Relaxed crystal structures

K3Bi2Cl9 (P321), relaxed in r2SCAN+rVV10:
{"group": "P321", "cell": {"a": 7.424, "c": 9.475}, "sites": [["K", "1a", 0, 0, 0], ["K", "2d", "1/3", "2/3", 0.3872], ["Bi", "2d", "1/3", "2/3", 0.8213], ["Cl", "3e", 0.4091, 0, 0], ["Cl", "6g", 0.1011, 0.7603, 0.6691]]}

K3BiBr6 (P21/c), relaxed in r2SCAN+rVV10:
{"group": "P2_1/n", "cell": {"a": 7.555, "b": 8.419, "c": 11.076, "beta": 92.29}, "sites": [["Bi", "2a", 0, 0, 0], ["K", "2d", 0, 0, 0.5], ["K", "4e", 0.5411, 0.9028, 0.2451], ["Br", "4e", 0.1474, 0.0576, 0.2379], ["Br", "4e", 0.6882, 0.1705, 0.0603], ["Br", "4e", 0.1557, 0.293, 0.9244]]}

KBaBiCl6 (Pc), relaxed in r2SCAN+rVV10:
{"group": "Pn", "cell": {"a": 6.777, "b": 8.134, "c": 9.796, "beta": 92.53}, "sites": [["Bi", "2a", 0, 0.2671, 0], ["Ba", "2a", 0.5391, 0.1412, 0.2597], ["K", "2a", 0.4566, 0.3471, 0.7425], ["Cl", "2a", 0.114, 0.2851, 0.268], ["Cl", "2a", 0.8962, 0.2205, 0.7354], ["Cl", "2a", 0.6619, 0.4167, 0.0591], ["Cl", "2a", 0.3292, 0.081, 0.9521], ["Cl", "2a", 0.1617, 0.5627, 0.9485], ["Cl", "2a", 0.8369, 0.9669, 0.0527]]}

KBaBiCl6 (P-31c), relaxed in r2SCAN+rVV10:
{"group": "P-31c", "cell": {"a": 7.507, "c": 12.447}, "sites": [["Ba", "2b", 0, 0, 0], ["K", "2c", "1/3", "2/3", 0.25], ["Bi", "2d", "2/3", "1/3", 0.25], ["Cl", "12i", 0.3674, 0.0358, 0.1264]]}

KBaBiCl6 (P-31c), relaxed in r2SCAN:
{"group": "P-31c", "cell": {"a": 7.531, "c": 12.746}, "sites": [["Ba", "2b", 0, 0, 0], ["K", "2c", "1/3", "2/3", 0.25], ["Bi", "2d", "2/3", "1/3", 0.25], ["Cl", "12i", 0.3659, 0.0382, 0.1286]]}

KBaBiCl6 (Pc), relaxed in r2SCAN+rVV10:
{"group": "Pn", "cell": {"a": 6.141, "b": 8.512, "c": 11.067, "beta": 87.86}, "sites": [["Bi", "2a", 0, 0.2647, 0], ["Ba", "2a", 0.5435, 0.1301, 0.2757], ["K", "2a", 0.02, 0.2935, 0.526], ["Cl", "2a", 0.0696, 0.2634, 0.2487], ["Cl", "2a", 0.8533, 0.2098, 0.7821], ["Cl", "2a", 0.6014, 0.3683, 0.0715], ["Cl", "2a", 0.3323, 0.0598, 0.9422], ["Cl", "2a", 0.0641, 0.5866, 0.9514], ["Cl", "2a", 0.8335, 0.9804, 0.0607]]}

KBaBiCl6 (P-31c), relaxed in r2SCAN+rVV10:
{"group": "P-31c", "cell": {"a": 7.526, "c": 12.161}, "sites": [["Bi", "2b", 0, 0, 0], ["K", "2c", "1/3", "2/3", 0.25], ["Ba", "2d", "2/3", "1/3", 0.25], ["Cl", "12i", 0.3069, 0.0008, 0.1188]]}

KBaBiCl6 (P-31c), relaxed in r2SCAN+rVV10:
{"group": "P-31c", "cell": {"a": 7.634, "c": 12.034}, "sites": [["K", "2b", 0, 0, 0], ["Ba", "2c", "1/3", "2/3", 0.25], ["Bi", "2d", "2/3", "1/3", 0.25], ["Cl", "12i", 0.3731, 0.0348, 0.1244]]}

KBaBiCl6 (P31c), relaxed in r2SCAN+rVV10:
{"group": "P31c", "cell": {"a": 7.604, "c": 10.076}, "sites": [["K", "2a", 0, 0, 0], ["Ba", "2b", "1/3", "2/3", 0.2292], ["Bi", "2b", "1/3", "2/3", 0.6588], ["Cl", "6c", 0.0253, 0.4326, 0.4952], ["Cl", "6c", 0.0429, 0.755, 0.7506]]}

K3BiBr3Cl3 (Pc), relaxed in r2SCAN+rVV10:
{"group": "Pn", "cell": {"a": 7.397, "b": 8.195, "c": 10.88, "beta": 91.45}, "sites": [["Bi", "2a", 0, 0.2429, 0], ["K", "2a", 0.0011, 0.2343, 0.5094], ["K", "2a", 0.5503, 0.1473, 0.2501], ["K", "2a", 0.4733, 0.3305, 0.7564], ["Br", "2a", 0.1456, 0.301, 0.2403], ["Br", "2a", 0.681, 0.4184, 0.056], ["Br", "2a", 0.1622, 0.5425, 0.9259], ["Cl", "2a", 0.8617, 0.1867, 0.7683], ["Cl", "2a", 0.3004, 0.0742, 0.9345], ["Cl", "2a", 0.8435, 0.9594, 0.0773]]}

K2TlBiCl6 (Pc), relaxed in r2SCAN+rVV10:
{"group": "Pn", "cell": {"a": 7.176, "b": 8.096, "c": 10.584, "beta": 92.78}, "sites": [["Bi", "2a", 0, 0.2468, 0], ["K", "2a", -0.0051, 0.2457, 0.4987], ["Tl", "2a", 0.5378, 0.1644, 0.2447], ["K", "2a", 0.4609, 0.3428, 0.754], ["Cl", "2a", 0.1395, 0.3089, 0.2387], ["Cl", "2a", 0.6929, 0.4266, 0.0553], ["Cl", "2a", 0.1595, 0.5319, 0.9248], ["Cl", "2a", 0.8576, 0.1943, 0.7621], ["Cl", "2a", 0.3203, 0.0901, 0.949], ["Cl", "2a", 0.8485, 0.9538, 0.0711]]}

K2TlBiCl6 (P21/c), relaxed in r2SCAN+rVV10:
{"group": "P2_1/n", "cell": {"a": 7.324, "b": 8.102, "c": 10.486, "beta": 94.51}, "sites": [["Bi", "2a", 0, 0, 0], ["Tl", "2d", 0, 0, 0.5], ["K", "4e", 0.5387, 0.9104, 0.2399], ["Cl", "4e", 0.1556, 0.0719, 0.2366], ["Cl", "4e", 0.6972, 0.1689, 0.056], ["Cl", "4e", 0.155, 0.2816, 0.9154]]}

K2TlBiCl6 (P21), relaxed in r2SCAN+rVV10:
{"group": "P2_1", "cell": {"a": 7.194, "b": 8.067, "c": 10.594, "beta": 92.79}, "sites": [["Bi", "2a", 0.7531, 0, 0.7453], ["K", "2a", 0.7496, -0.0006, 0.2444], ["Tl", "2a", 0.2922, 0.9108, 0.9951], ["K", "2a", 0.2158, 0.0891, 0.5037], ["Cl", "2a", 0.8978, 0.0555, 0.9853], ["Cl", "2a", 0.6147, 0.943, 0.5089], ["Cl", "2a", 0.433, 0.1627, 0.7965], ["Cl", "2a", 0.0605, 0.8276, 0.6894], ["Cl", "2a", 0.9114, 0.2873, 0.6719], ["Cl", "2a", 0.6017, 0.7064, 0.8161]]}
